Relaxed structures: Cmcm HfSi2(010) on Pmc21 AlGaN2(010) [wurtzite (10-10)]

6 cells of HfSi2(010) on 5 of AlGaN2(010), with [101] along [001]; the film is strained by +1.6% and −1.3% in the plane and +0.1% along its normal. The learned potential PET-MAD placed the film on the substrate, for up to three pairs of terminations. DFT then relaxed up to 6 Å on each side of the interface, with the rest of the substrate held and the rest of the film rigid, and the same atoms of each slab alone.

The interface (40 Al, 40 Ga, 24 Hf, 80 N and 48 Si atoms), relaxed in r2SCAN+rVV10:
232
Lattice="0 5.0877 0 -15.7073 0 0 0 0 48" pbc="T T F"
N -12.566 1.965 6.912
N -9.424 1.965 6.912
N -6.283 1.965 6.912
N -3.141 1.965 6.912
N 0 1.965 6.912
Ga -12.566 0.17 7.125
Ga -9.425 0.17 7.125
Ga -6.283 0.17 7.125
Ga -3.142 0.17 7.125
Ga 0 0.17 7.125
Al -14.135 2.531 7.674
Al -10.994 2.531 7.674
Al -7.853 2.531 7.674
Al -4.711 2.531 7.674
Al -1.57 2.531 7.674
N -14.136 4.422 7.78
N -10.995 4.422 7.78
N -7.853 4.422 7.78
N -4.712 4.422 7.78
N -1.57 4.422 7.78
N -14.137 1.895 9.516
N -10.995 1.895 9.516
N -7.854 1.895 9.516
N -4.713 1.895 9.516
N -1.571 1.895 9.516
Al -14.136 0.012 9.6
Al -10.995 0.012 9.6
Al -7.854 0.012 9.6
Al -4.712 0.012 9.6
Al -1.571 0.012 9.6
Ga -12.566 2.53 10.443
Ga -9.425 2.53 10.443
Ga -6.283 2.53 10.443
Ga -3.142 2.53 10.443
Ga -0.001 2.53 10.443
N -12.566 4.499 10.425
N -9.425 4.499 10.425
N -6.283 4.499 10.425
N -3.142 4.499 10.425
N 0 4.499 10.425
Ga -12.566 0.002 12.283
Ga -9.424 0.002 12.283
Ga -6.283 0.002 12.283
Ga -3.142 0.002 12.283
Ga 0 0.002 12.283
N -12.566 1.963 12.312
N -9.424 1.963 12.312
N -6.283 1.963 12.312
N -3.142 1.963 12.312
N 0 1.963 12.312
Al -14.137 2.544 13.184
Al -10.995 2.544 13.184
Al -7.854 2.544 13.184
Al -4.712 2.544 13.184
Al -1.571 2.544 13.184
N -14.137 4.433 13.222
N -10.995 4.433 13.222
N -7.854 4.433 13.222
N -4.712 4.433 13.222
N -1.571 4.433 13.222
N -14.137 1.889 14.949
N -10.995 1.889 14.949
N -7.854 1.889 14.949
N -4.712 1.889 14.949
N -1.571 1.889 14.949
Al -14.137 0 14.987
Al -10.995 0 14.987
Al -7.854 0 14.987
Al -4.712 0 14.987
Al -1.571 0 14.987
Ga -12.566 2.546 15.888
Ga -9.424 2.546 15.888
Ga -6.283 2.546 15.888
Ga -3.142 2.546 15.888
Ga 0 2.546 15.888
N -12.566 4.507 15.859
N -9.424 4.507 15.859
N -6.283 4.507 15.859
N -3.142 4.507 15.859
N 0 4.507 15.859
Ga -12.566 0.002 17.718
Ga -9.424 0.002 17.718
Ga -6.283 0.002 17.718
Ga -3.142 0.002 17.718
Ga 0 0.002 17.718
N -12.566 1.963 17.747
N -9.424 1.963 17.747
N -6.283 1.963 17.747
N -3.142 1.963 17.747
N 0 1.963 17.747
Al -14.137 2.544 18.619
Al -10.995 2.544 18.619
Al -7.854 2.544 18.619
Al -4.712 2.544 18.619
Al -1.571 2.544 18.619
N -14.137 4.433 18.657
N -10.995 4.433 18.657
N -7.854 4.433 18.657
N -4.712 4.433 18.657
N -1.571 4.433 18.657
Al -14.137 0 20.422
Al -10.995 0 20.422
Al -7.854 0 20.422
Al -4.712 0 20.422
Al -1.571 0 20.422
N -14.137 1.889 20.384
N -10.995 1.889 20.384
N -7.854 1.889 20.384
N -4.712 1.889 20.384
N -1.571 1.889 20.384
Ga -12.566 2.546 21.323
Ga -9.424 2.546 21.323
Ga -6.283 2.546 21.323
Ga -3.142 2.546 21.323
Ga 0 2.546 21.323
N -12.566 4.507 21.294
N -9.424 4.507 21.294
N -6.283 4.507 21.294
N -3.142 4.507 21.294
N 0 4.507 21.294
Ga -12.566 0.005 23.146
Ga -9.432 0.001 23.147
Ga 0.001 0.005 23.147
N -12.57 1.956 23.142
N -9.425 1.954 23.149
N -6.271 1.956 23.18
N -3.153 1.958 23.184
N -0.005 1.958 23.154
Ga -6.269 5.081 23.183
Ga -3.153 5.081 23.19
Al -14.137 2.545 24.001
Al -11 2.538 23.994
Al -7.857 2.534 24.024
Al -1.57 2.536 24.036
Al -4.715 2.528 24.099
N -14.133 4.431 24.087
N -11.004 4.422 24.093
N -7.87 4.422 24.085
N -1.552 4.426 24.107
N -4.713 4.429 24.199
N -14.12 1.874 25.721
N -11.019 1.853 25.706
N -7.895 1.861 25.753
N -1.541 1.867 25.773
Al -7.915 5.077 25.849
Al -14.113 0.007 25.853
N -4.72 1.866 25.87
Al -11.024 5.077 25.869
Al -1.504 5.08 25.881
Al -4.717 5.063 26.033
Ga -15.672 2.487 26.719
Ga -12.558 2.486 26.681
Ga -9.477 2.473 26.692
Ga -6.343 2.456 26.822
Ga -3.103 2.469 26.829
N -15.633 4.497 26.817
N -12.572 4.494 26.792
N -9.484 4.481 26.786
N -6.416 4.47 26.823
N -3.021 4.491 26.835
Si -15.287 4.71 28.631
Si -9.418 4.744 28.61
Si -6.922 4.663 28.616
Si -2.582 4.71 28.641
Si -12.788 4.756 28.603
Si -7.139 1.942 29.05
Si -15.282 2.021 28.991
Si -9.836 2.041 28.97
Si -12.47 2.058 28.964
Si -2.175 2.146 29.065
Si -4.65 2.038 29.233
Si -4.735 4.54 29.419
Hf -11.208 0.667 30.858
Hf -13.868 3.303 30.873
Hf -0.807 0.718 30.959
Hf -8.562 3.281 30.957
Hf -5.998 0.81 31.261
Hf -3.366 3.257 31.263
Si -13.855 0.74 31.708
Si -11.223 3.237 31.721
Si -8.626 0.72 31.769
Si -0.745 3.281 31.791
Si -3.373 0.726 31.872
Si -5.992 3.327 31.87
Si -15.142 2.002 33.308
Si -9.926 2.002 33.313
Si -12.535 4.547 33.282
Si -2.043 4.55 33.437
Si -7.326 4.557 33.431
Si -4.684 2.014 33.457
Hf -12.536 2.008 34.106
Hf -7.3 2.008 34.106
Hf -2.064 2.008 34.106
Hf -15.154 4.552 34.106
Hf -9.918 4.552 34.106
Hf -4.682 4.552 34.106
Si -13.843 0.735 36.208
Si -11.228 0.734 36.208
Si -8.607 0.735 36.208
Si -5.992 0.734 36.208
Si -3.371 0.735 36.208
Si -0.756 0.734 36.208
Si -13.845 3.278 36.208
Si -11.225 3.279 36.208
Si -8.61 3.278 36.208
Si -5.989 3.279 36.208
Si -3.374 3.278 36.208
Si -0.753 3.279 36.208
Hf -15.155 2.005 38.281
Hf -9.919 2.005 38.281
Hf -4.683 2.005 38.281
Hf -12.537 4.549 38.281
Hf -7.301 4.549 38.281
Hf -2.066 4.549 38.281
Si -12.536 2.004 39.117
Si -7.301 2.004 39.117
Si -2.065 2.004 39.117
Si -15.154 4.548 39.117
Si -9.918 4.548 39.117
Si -4.683 4.548 39.117
Si -11.231 0.733 40.9
Si -5.996 0.733 40.9
Si -0.76 0.733 40.9
Si -13.849 3.277 40.9
Si -8.614 3.277 40.9
Si -3.378 3.277 40.9
Hf -13.847 0.734 41.115
Hf -8.611 0.734 41.115
Hf -3.376 0.734 41.115
Hf -11.229 3.278 41.115
Hf -5.994 3.278 41.115
Hf -0.758 3.278 41.115

The strained slab of Cmcm HfSi2(010) alone (24 Hf and 48 Si atoms), relaxed in r2SCAN+rVV10:
72
Lattice="0 5.0877 0 -15.7073 0 0 0 0 25.6" pbc="T T F"
Si -15.153 1.964 6.671
Si -12.561 1.964 6.681
Si -9.915 1.964 6.671
Si -7.325 1.966 6.681
Si -4.681 1.964 6.671
Si -2.088 1.964 6.681
Si -15.154 4.496 6.681
Si -12.561 4.495 6.671
Si -9.917 4.495 6.681
Si -7.325 4.496 6.672
Si -4.682 4.496 6.681
Si -2.088 4.496 6.671
Hf -11.239 0.686 8.861
Hf -6.003 0.686 8.862
Hf -0.767 0.686 8.862
Hf -13.857 3.23 8.88
Hf -8.621 3.23 8.88
Hf -3.385 3.23 8.879
Si -13.856 0.686 9.504
Si -8.621 0.686 9.504
Si -3.385 0.686 9.504
Si -11.239 3.23 9.505
Si -6.003 3.23 9.505
Si -0.767 3.23 9.505
Si -15.166 1.958 11.107
Si -9.931 1.958 11.107
Si -4.695 1.958 11.107
Si -12.547 4.503 11.107
Si -7.311 4.503 11.107
Si -2.075 4.503 11.107
Hf -12.548 1.958 11.87
Hf -7.312 1.958 11.87
Hf -2.076 1.958 11.87
Hf -15.166 4.502 11.87
Hf -9.93 4.502 11.87
Hf -4.694 4.502 11.87
Si -13.855 0.685 13.972
Si -11.24 0.684 13.972
Si -8.619 0.685 13.972
Si -6.004 0.684 13.972
Si -3.383 0.685 13.972
Si -0.768 0.684 13.972
Si -13.857 3.228 13.972
Si -11.237 3.229 13.972
Si -8.622 3.228 13.972
Si -6.001 3.229 13.972
Si -3.386 3.228 13.972
Si -0.765 3.229 13.972
Hf -15.167 1.956 16.045
Hf -9.931 1.956 16.045
Hf -4.695 1.956 16.045
Hf -12.549 4.499 16.045
Hf -7.313 4.499 16.045
Hf -2.078 4.499 16.045
Si -12.548 1.954 16.881
Si -7.312 1.954 16.881
Si -2.077 1.954 16.881
Si -15.166 4.498 16.881
Si -9.93 4.498 16.881
Si -4.695 4.498 16.881
Si -11.243 0.683 18.663
Si -6.008 0.683 18.663
Si -0.772 0.683 18.663
Si -13.861 3.227 18.663
Si -8.626 3.227 18.663
Si -3.39 3.227 18.663
Hf -13.859 0.684 18.878
Hf -8.623 0.684 18.878
Hf -3.388 0.684 18.878
Hf -11.241 3.228 18.878
Hf -6.005 3.228 18.878
Hf -0.77 3.228 18.878

The interface (40 Al, 40 Ga, 24 Hf, 80 N and 48 Si atoms), relaxed in r2SCAN+rVV10:
232
Lattice="0 5.0877 0 -15.7073 0 0 0 0 48" pbc="T T F"
N -12.566 1.965 6.678
N -9.424 1.965 6.678
N -6.283 1.965 6.678
N -3.141 1.965 6.678
N 0 1.965 6.678
Ga -12.566 0.17 6.891
Ga -9.425 0.17 6.891
Ga -6.283 0.17 6.891
Ga -3.142 0.17 6.891
Ga 0 0.17 6.891
Al -14.135 2.531 7.44
Al -10.994 2.531 7.44
Al -7.853 2.531 7.44
Al -4.711 2.531 7.44
Al -1.57 2.531 7.44
N -14.136 4.422 7.546
N -10.995 4.422 7.546
N -7.853 4.422 7.546
N -4.712 4.422 7.546
N -1.57 4.422 7.546
N -14.137 1.895 9.282
N -10.995 1.895 9.282
N -7.854 1.895 9.282
N -4.713 1.895 9.282
N -1.571 1.895 9.282
Al -14.136 0.012 9.366
Al -10.995 0.012 9.366
Al -7.854 0.012 9.366
Al -4.712 0.012 9.366
Al -1.571 0.012 9.366
Ga -12.566 2.53 10.209
Ga -9.425 2.53 10.209
Ga -6.283 2.53 10.209
Ga -3.142 2.53 10.209
Ga -0.001 2.53 10.209
N -12.566 4.499 10.191
N -9.425 4.499 10.191
N -6.283 4.499 10.191
N -3.142 4.499 10.191
N 0 4.499 10.191
Ga -12.566 0.002 12.049
Ga -9.424 0.002 12.049
Ga -6.283 0.002 12.049
Ga -3.142 0.002 12.049
Ga 0 0.002 12.049
N -12.566 1.963 12.078
N -9.424 1.963 12.078
N -6.283 1.963 12.078
N -3.142 1.963 12.078
N 0 1.963 12.078
Al -14.137 2.544 12.95
Al -10.995 2.544 12.95
Al -7.854 2.544 12.95
Al -4.712 2.544 12.95
Al -1.571 2.544 12.95
N -14.137 4.433 12.988
N -10.995 4.433 12.988
N -7.854 4.433 12.988
N -4.712 4.433 12.988
N -1.571 4.433 12.988
N -14.137 1.889 14.715
N -10.995 1.889 14.715
N -7.854 1.889 14.715
N -4.712 1.889 14.715
N -1.571 1.889 14.715
Al -14.137 0 14.753
Al -10.995 0 14.753
Al -7.854 0 14.753
Al -4.712 0 14.753
Al -1.571 0 14.753
N -12.566 4.507 15.625
N -9.424 4.507 15.625
N -6.283 4.507 15.625
N -3.142 4.507 15.625
N 0 4.507 15.625
Ga -12.566 2.546 15.654
Ga -9.424 2.546 15.654
Ga -6.283 2.546 15.654
Ga -3.142 2.546 15.654
Ga 0 2.546 15.654
Ga -12.566 0.002 17.484
Ga -9.424 0.002 17.484
Ga -6.283 0.002 17.484
Ga -3.142 0.002 17.484
Ga 0 0.002 17.484
N -12.566 1.963 17.513
N -9.424 1.963 17.513
N -6.283 1.963 17.513
N -3.142 1.963 17.513
N 0 1.963 17.513
Al -14.137 2.544 18.385
Al -10.995 2.544 18.385
Al -7.854 2.544 18.385
Al -4.712 2.544 18.385
Al -1.571 2.544 18.385
N -14.137 4.433 18.423
N -10.995 4.433 18.423
N -7.854 4.433 18.423
N -4.712 4.433 18.423
N -1.571 4.433 18.423
Al -14.137 0 20.188
Al -10.995 0 20.188
Al -7.854 0 20.188
Al -4.712 0 20.188
Al -1.571 0 20.188
N -14.137 1.889 20.15
N -10.995 1.889 20.15
N -7.854 1.889 20.15
N -4.712 1.889 20.15
N -1.571 1.889 20.15
Ga -12.566 2.546 21.089
Ga -9.424 2.546 21.089
Ga -6.283 2.546 21.089
Ga -3.142 2.546 21.089
Ga 0 2.546 21.089
N -12.566 4.507 21.06
N -9.424 4.507 21.06
N -6.283 4.507 21.06
N -3.142 4.507 21.06
N 0 4.507 21.06
Ga -15.705 0.007 22.904
Ga -12.566 0.004 22.915
Ga -9.427 0.007 22.904
N -12.566 1.962 22.942
N -9.423 1.962 22.934
N -6.278 1.957 22.945
N -3.145 1.957 22.945
N -0.001 1.962 22.934
Ga -6.28 5.084 22.934
Ga -3.145 5.084 22.934
Al -7.855 2.545 23.802
Al -4.712 2.533 23.826
Al -1.569 2.544 23.802
Al -14.138 2.551 23.806
Al -10.993 2.55 23.806
N -14.144 4.437 23.833
N -10.988 4.436 23.832
N -7.865 4.432 23.851
N -4.712 4.424 23.903
N -1.559 4.432 23.852
N -14.16 1.878 25.561
N -10.973 1.876 25.559
N -7.873 1.871 25.559
N -4.712 1.852 25.584
N -1.551 1.871 25.56
Al -14.152 5.083 25.606
Al -10.977 5.082 25.606
Al -7.932 5.079 25.622
Al -1.492 5.078 25.622
Al -4.713 5.051 25.696
N -12.565 4.463 26.371
Ga -12.564 2.433 26.549
Ga -9.419 2.57 26.499
Ga -0.006 2.569 26.501
N -9.477 4.498 26.548
N -6.36 4.461 26.512
N -3.065 4.46 26.511
Ga -6.302 2.45 26.563
Ga -3.124 2.449 26.563
N -15.652 4.499 26.551
Si -12.569 4.58 28.143
Si -7.026 4.579 28.23
Si -2.403 4.588 28.229
Si -4.714 1.991 28.702
Si -15.19 1.99 28.929
Si -9.947 1.976 28.909
Hf -15.384 4.538 28.886
Hf -9.75 4.524 28.895
Hf -12.569 2.004 29.298
Hf -7.261 2.014 29.253
Hf -2.166 2.02 29.253
Hf -4.713 4.553 29.445
Si -13.892 0.698 31.313
Si -11.244 0.697 31.32
Si -8.646 0.68 31.284
Si -0.78 0.683 31.287
Si -13.89 3.288 31.314
Si -11.24 3.287 31.305
Si -8.652 3.297 31.283
Si -0.772 3.299 31.281
Si -6.037 0.735 31.385
Si -3.39 0.736 31.379
Si -6.037 3.266 31.375
Si -3.39 3.266 31.381
Hf -15.184 1.997 33.452
Hf -9.949 1.997 33.452
Hf -4.713 1.997 33.452
Hf -12.566 4.54 33.452
Hf -7.331 4.54 33.452
Hf -2.095 4.54 33.452
Si -12.565 1.996 34.215
Si -7.329 1.996 34.215
Si -2.094 1.996 34.215
Si -15.183 4.54 34.215
Si -9.947 4.54 34.215
Si -4.711 4.54 34.215
Si -11.255 0.727 35.764
Si -6.019 0.727 35.764
Si -0.783 0.727 35.764
Si -13.873 3.271 35.764
Si -8.637 3.271 35.764
Si -3.401 3.271 35.764
Hf -13.873 0.727 36.528
Hf -8.638 0.727 36.528
Hf -3.402 0.727 36.528
Hf -11.256 3.271 36.528
Hf -6.02 3.271 36.528
Hf -0.784 3.271 36.528
Si -15.182 2.002 38.641
Si -12.565 2.003 38.637
Si -9.947 2.002 38.641
Si -7.329 2.003 38.637
Si -4.711 2.002 38.641
Si -2.093 2.003 38.637
Si -15.183 4.547 38.637
Si -12.565 4.545 38.641
Si -9.947 4.547 38.637
Si -7.329 4.545 38.641
Si -4.711 4.547 38.637
Si -2.093 4.545 38.641
Hf -11.258 0.728 40.708
Hf -6.022 0.728 40.708
Hf -0.786 0.728 40.708
Hf -13.876 3.272 40.708
Hf -8.64 3.272 40.708
Hf -3.404 3.272 40.708
Si -13.875 0.728 41.413
Si -8.639 0.728 41.413
Si -3.403 0.728 41.413
Si -11.257 3.272 41.413
Si -6.021 3.272 41.413
Si -0.785 3.272 41.413

The strained slab of Cmcm HfSi2(010) alone (24 Hf and 48 Si atoms), relaxed in r2SCAN+rVV10:
72
Lattice="0 5.0877 0 -15.7073 0 0 0 0 25.92" pbc="T T F"
Si -15.18 1.988 6.594
Si -9.944 1.988 6.594
Si -4.708 1.988 6.594
Si -12.562 4.532 6.592
Si -7.326 4.532 6.592
Si -2.091 4.532 6.592
Hf -12.562 1.988 7.224
Hf -7.326 1.988 7.224
Hf -2.091 1.988 7.224
Hf -15.18 4.532 7.224
Hf -9.944 4.532 7.224
Hf -4.708 4.532 7.224
Si -13.871 0.716 9.312
Si -11.253 0.716 9.315
Si -8.635 0.716 9.312
Si -6.018 0.716 9.315
Si -3.4 0.716 9.312
Si -0.782 0.716 9.315
Si -13.871 3.26 9.315
Si -11.253 3.26 9.312
Si -8.635 3.26 9.315
Si -6.018 3.26 9.312
Si -3.4 3.26 9.315
Si -0.782 3.26 9.312
Hf -15.181 1.988 11.423
Hf -9.945 1.988 11.423
Hf -4.709 1.988 11.423
Hf -12.563 4.532 11.423
Hf -7.327 4.532 11.423
Hf -2.091 4.532 11.423
Si -12.561 1.987 12.187
Si -7.325 1.987 12.187
Si -2.09 1.987 12.187
Si -15.179 4.531 12.187
Si -9.943 4.531 12.187
Si -4.708 4.531 12.187
Si -11.251 0.719 13.735
Si -6.015 0.719 13.735
Si -0.779 0.719 13.735
Si -13.869 3.263 13.735
Si -8.633 3.263 13.735
Si -3.397 3.263 13.735
Hf -13.87 0.719 14.499
Hf -8.634 0.719 14.499
Hf -3.398 0.719 14.499
Hf -11.252 3.262 14.499
Hf -6.016 3.262 14.499
Hf -0.78 3.262 14.499
Si -15.179 1.993 16.612
Si -12.561 1.995 16.608
Si -9.943 1.993 16.612
Si -7.325 1.995 16.608
Si -4.707 1.993 16.612
Si -2.09 1.995 16.608
Si -15.179 4.539 16.608
Si -12.561 4.537 16.612
Si -9.943 4.539 16.608
Si -7.325 4.537 16.612
Si -4.707 4.539 16.608
Si -2.089 4.537 16.612
Hf -11.254 0.72 18.679
Hf -6.018 0.72 18.679
Hf -0.782 0.72 18.679
Hf -13.872 3.264 18.679
Hf -8.636 3.264 18.679
Hf -3.4 3.264 18.679
Si -13.871 0.72 19.384
Si -8.635 0.72 19.384
Si -3.399 0.72 19.384
Si -11.253 3.264 19.384
Si -6.017 3.264 19.384
Si -0.781 3.264 19.384

The interface (40 Al, 40 Ga, 24 Hf, 80 N and 48 Si atoms), relaxed in r2SCAN+rVV10:
232
Lattice="0 5.0877 0 -15.7073 0 0 0 0 48" pbc="T T F"
N -12.566 1.965 6.903
N -9.424 1.965 6.903
N -6.283 1.965 6.903
N -3.141 1.965 6.903
N 0 1.965 6.903
Ga -12.566 0.17 7.117
Ga -9.425 0.17 7.117
Ga -6.283 0.17 7.117
Ga -3.142 0.17 7.117
Ga 0 0.17 7.117
Al -14.135 2.531 7.666
Al -10.994 2.531 7.666
Al -7.853 2.531 7.666
Al -4.711 2.531 7.666
Al -1.57 2.531 7.666
N -14.136 4.422 7.772
N -10.995 4.422 7.772
N -7.853 4.422 7.772
N -4.712 4.422 7.772
N -1.57 4.422 7.772
N -14.137 1.895 9.507
N -10.995 1.895 9.507
N -7.854 1.895 9.507
N -4.713 1.895 9.507
N -1.571 1.895 9.507
Al -14.136 0.012 9.591
Al -10.995 0.012 9.591
Al -7.854 0.012 9.591
Al -4.712 0.012 9.591
Al -1.571 0.012 9.591
Ga -12.566 2.53 10.435
Ga -9.425 2.53 10.435
Ga -6.283 2.53 10.435
Ga -3.142 2.53 10.435
Ga -0.001 2.53 10.435
N -12.566 4.499 10.417
N -9.425 4.499 10.417
N -6.283 4.499 10.417
N -3.142 4.499 10.417
N 0 4.499 10.417
Ga -12.566 0.002 12.275
Ga -9.424 0.002 12.275
Ga -6.283 0.002 12.275
Ga -3.142 0.002 12.275
Ga 0 0.002 12.275
N -12.566 1.963 12.304
N -9.424 1.963 12.304
N -6.283 1.963 12.304
N -3.142 1.963 12.304
N 0 1.963 12.304
Al -14.137 2.544 13.176
Al -10.995 2.544 13.176
Al -7.854 2.544 13.176
Al -4.712 2.544 13.176
Al -1.571 2.544 13.176
N -14.137 4.433 13.213
N -10.995 4.433 13.213
N -7.854 4.433 13.213
N -4.712 4.433 13.213
N -1.571 4.433 13.213
N -14.137 1.889 14.941
N -10.995 1.889 14.941
N -7.854 1.889 14.941
N -4.712 1.889 14.941
N -1.571 1.889 14.941
Al -14.137 0 14.978
Al -10.995 0 14.978
Al -7.854 0 14.978
Al -4.712 0 14.978
Al -1.571 0 14.978
Ga -12.566 2.546 15.879
Ga -9.424 2.546 15.879
Ga -6.283 2.546 15.879
Ga -3.142 2.546 15.879
Ga 0 2.546 15.879
N -12.566 4.507 15.85
N -9.424 4.507 15.85
N -6.283 4.507 15.85
N -3.142 4.507 15.85
N 0 4.507 15.85
Ga -12.566 0.002 17.71
Ga -9.424 0.002 17.71
Ga -6.283 0.002 17.71
Ga -3.142 0.002 17.71
Ga 0 0.002 17.71
N -12.566 1.963 17.739
N -9.424 1.963 17.739
N -6.283 1.963 17.739
N -3.142 1.963 17.739
N 0 1.963 17.739
Al -14.137 2.544 18.611
Al -10.995 2.544 18.611
Al -7.854 2.544 18.611
Al -4.712 2.544 18.611
Al -1.571 2.544 18.611
N -14.137 4.433 18.648
N -10.995 4.433 18.648
N -7.854 4.433 18.648
N -4.712 4.433 18.648
N -1.571 4.433 18.648
Al -14.137 0 20.413
Al -10.995 0 20.413
Al -7.854 0 20.413
Al -4.712 0 20.413
Al -1.571 0 20.413
N -14.137 1.889 20.376
N -10.995 1.889 20.376
N -7.854 1.889 20.376
N -4.712 1.889 20.376
N -1.571 1.889 20.376
Ga -12.566 2.546 21.314
Ga -9.424 2.546 21.314
Ga -6.283 2.546 21.314
Ga -3.142 2.546 21.314
Ga 0 2.546 21.314
N -12.566 4.507 21.285
N -9.424 4.507 21.285
N -6.283 4.507 21.285
N -3.142 4.507 21.285
N 0 4.507 21.285
Ga -9.429 0.001 23.144
Ga -6.281 0.001 23.143
N -6.288 1.956 23.148
Ga -0.003 0.005 23.152
N -12.562 1.951 23.16
N -9.423 1.956 23.15
N -3.145 1.951 23.166
N -0.004 1.964 23.166
Ga -12.561 5.078 23.157
Ga -3.147 5.077 23.161
Al -14.134 2.546 24.024
Al -10.986 2.522 24.015
Al -4.725 2.521 24.015
Al -1.576 2.547 24.041
Al -7.854 2.566 24.007
N -14.138 4.434 24.093
N -10.987 4.407 24.106
N -7.856 4.45 24.069
N -4.727 4.405 24.102
N -1.57 4.437 24.101
N -7.856 1.924 25.74
Al -7.857 0.055 25.83
N -10.956 1.806 25.763
N -4.764 1.803 25.756
N -14.127 1.888 25.771
N -1.58 1.897 25.801
Al -14.138 0.005 25.875
Al -1.57 0.009 25.886
Al -10.964 4.994 25.911
Al -4.752 4.991 25.907
Ga -12.516 2.397 26.685
Ga -3.214 2.398 26.7
Ga -9.409 2.521 26.75
Ga -6.302 2.517 26.761
Ga -15.696 2.656 26.775
N -12.576 4.4 26.782
N -3.136 4.409 26.765
N -9.352 4.546 26.82
N -6.37 4.537 26.825
N -15.701 4.661 26.813
Hf -7.885 3.941 28.658
Hf -15.674 0.834 28.843
Hf -10.414 1.136 28.937
Hf -5.23 1.153 28.943
Hf -13.063 3.883 28.853
Hf -2.726 3.903 28.852
Si -13.069 1.3 29.415
Si -2.577 1.319 29.422
Si -7.829 1.352 29.399
Si -0.057 3.434 29.481
Si -10.484 3.689 29.585
Si -5.251 3.689 29.587
Si -6.591 5.004 31.034
Si -14.404 2.38 31.104
Si -9.143 2.435 31.084
Si -3.88 2.438 31.091
Si -11.811 5.025 31.098
Si -1.309 4.951 31.071
Hf -6.541 2.44 31.882
Hf -1.295 2.408 31.908
Hf -11.787 2.459 31.883
Hf -14.409 4.949 31.889
Hf -9.159 4.987 31.872
Hf -3.931 4.985 31.88
Si -13.088 1.159 33.982
Si -10.473 1.158 33.982
Si -7.852 1.159 33.982
Si -5.237 1.158 33.982
Si -2.616 1.159 33.982
Si -0.001 1.158 33.982
Si -15.706 3.703 33.982
Si -13.091 3.702 33.982
Si -10.47 3.703 33.982
Si -7.855 3.702 33.982
Si -5.234 3.703 33.982
Si -2.619 3.702 33.982
Hf -14.401 2.43 36.085
Hf -9.165 2.43 36.085
Hf -3.929 2.43 36.085
Hf -11.783 4.974 36.085
Hf -6.547 4.974 36.085
Hf -1.311 4.974 36.085
Si -11.781 2.429 36.848
Si -6.546 2.429 36.848
Si -1.31 2.429 36.848
Si -14.399 4.973 36.848
Si -9.164 4.973 36.848
Si -3.928 4.973 36.848
Si -10.471 1.158 38.42
Si -5.236 1.158 38.42
Si 0 1.158 38.42
Si -13.089 3.701 38.42
Si -7.854 3.701 38.42
Si -2.618 3.701 38.42
Hf -13.09 1.158 39.084
Hf -7.854 1.158 39.084
Hf -2.619 1.158 39.084
Hf -10.472 3.702 39.084
Hf -5.237 3.702 39.084
Hf -0.001 3.702 39.084
Si -14.401 2.434 41.236
Si -11.776 2.429 41.227
Si -9.165 2.434 41.236
Si -6.54 2.429 41.227
Si -3.93 2.434 41.236
Si -1.304 2.429 41.227
Si -14.394 4.973 41.227
Si -11.783 4.978 41.236
Si -9.158 4.973 41.227
Si -6.548 4.978 41.236
Si -3.922 4.973 41.227
Si -1.312 4.978 41.236

The strained slab of Cmcm HfSi2(010) alone (24 Hf and 48 Si atoms), relaxed in r2SCAN+rVV10:
72
Lattice="0 5.0877 0 -15.7073 0 0 0 0 26.88" pbc="T T F"
Si -13.094 1.083 7.017
Si -7.858 1.084 7.017
Si -2.623 1.083 7.02
Hf -10.476 1.083 7.742
Hf -5.241 1.083 7.743
Hf -0.004 1.083 7.743
Hf -13.094 3.627 7.778
Hf -7.858 3.628 7.778
Hf -2.622 3.627 7.779
Si -10.476 3.627 8.47
Si -5.24 3.627 8.471
Si -0.004 3.627 8.471
Si -14.286 2.231 9.77
Si -9.051 2.232 9.77
Si -3.816 2.232 9.771
Si -11.9 5.022 9.77
Si -6.665 5.023 9.77
Si -1.428 5.021 9.771
Hf -11.724 2.418 10.718
Hf -6.489 2.419 10.718
Hf -1.253 2.418 10.718
Hf -14.463 4.835 10.718
Hf -9.228 4.835 10.718
Hf -3.992 4.836 10.717
Si -13.092 1.083 12.81
Si -10.477 1.082 12.81
Si -7.856 1.083 12.81
Si -5.241 1.082 12.81
Si -2.62 1.083 12.81
Si -0.005 1.082 12.81
Si -13.095 3.626 12.81
Si -10.474 3.627 12.81
Si -7.859 3.626 12.81
Si -5.238 3.627 12.81
Si -2.623 3.626 12.81
Si -0.003 3.627 12.81
Hf -14.405 2.354 14.912
Hf -9.169 2.354 14.912
Hf -3.933 2.354 14.912
Hf -11.787 4.898 14.912
Hf -6.551 4.898 14.912
Hf -1.316 4.898 14.912
Si -11.786 2.353 15.676
Si -6.55 2.353 15.676
Si -1.314 2.353 15.676
Si -14.403 4.897 15.676
Si -9.168 4.897 15.676
Si -3.932 4.897 15.676
Si -10.476 1.081 17.247
Si -5.24 1.081 17.247
Si -0.004 1.081 17.247
Si -13.093 3.625 17.247
Si -7.858 3.625 17.247
Si -2.622 3.625 17.247
Hf -13.094 1.082 17.911
Hf -7.859 1.082 17.911
Hf -2.623 1.082 17.911
Hf -10.476 3.626 17.911
Hf -5.241 3.626 17.911
Hf -0.005 3.626 17.911
Si -14.405 2.357 20.064
Si -11.78 2.353 20.054
Si -9.17 2.357 20.064
Si -6.544 2.353 20.054
Si -3.934 2.357 20.064
Si -1.308 2.353 20.054
Si -14.398 4.896 20.054
Si -11.787 4.901 20.064
Si -9.162 4.896 20.054
Si -6.552 4.901 20.064
Si -3.926 4.896 20.054
Si -1.316 4.901 20.064
